Relaxed crystal structures

Gd2VO4(AsO4) (I-4m2), relaxed in r2SCAN:
{"group": "I-4m2", "cell": {"a": 7.185, "c": 6.351}, "sites": [["Gd", "2a", 0, 0, 0], ["Gd", "2c", 0, 0.5, 0.25], ["V", "2b", 0, 0, 0.5], ["As", "2d", 0, 0.5, 0.75], ["O", "8i", 0.1822, 0, 0.6726], ["O", "8i", 0.32, 0, 0.079]]}

Gd2WO6 (C2/c), relaxed in r2SCAN:
{"group": "C2/c", "cell": {"a": 16.426, "b": 11.174, "c": 5.424, "beta": 107.66}, "sites": [["Gd", "4e", 0, 0.1082, 0.25], ["Gd", "4e", 0, 0.6332, 0.25], ["Gd", "8f", 0.1715, 0.1155, 0.884], ["W", "8f", 0.1533, 0.3544, 0.4366], ["O", "8f", 0.0761, 0.238, 0.5804], ["O", "8f", 0.0802, 0.4658, 0.4826], ["O", "8f", 0.092, 0.0161, 0.0784], ["O", "8f", 0.1044, 0.2797, 0.1272], ["O", "8f", 0.2307, 0.295, 0.7328], ["O", "8f", 0.2328, 0.4478, 0.3604]]}

BaGd2Mn2O7 (P42/mnm), relaxed in r2SCAN:
{"group": "P4_2/mnm", "cell": {"a": 5.552, "c": 19.857}, "sites": [["Ba", "4f", 0.2451, 0.2451, 0], ["Gd", "8j", 0.2283, 0.2283, 0.183], ["Mn", "8j", 0.2464, 0.2464, 0.398], ["O", "4e", 0, 0, 0.0982], ["O", "4e", 0, 0, 0.3773], ["O", "4g", 0.2694, 0.7306, 0], ["O", "8h", 0, 0.5, 0.1112], ["O", "8j", 0.3035, 0.3035, 0.2908]]}

GdO(NO3) (Aem2), relaxed in r2SCAN:
{"group": "Aem2", "cell": {"a": 9.874, "b": 5.53, "c": 5.65}, "sites": [["Gd", "4c", 0.1177, 0.25, 0], ["N", "4c", 0.3399, 0.25, 0.3728], ["O", "4a", 0, 0, 0.2402], ["O", "4c", 0.4419, 0.25, 0.4849], ["O", "8d", 0.2797, 0.0549, 0.3054]]}
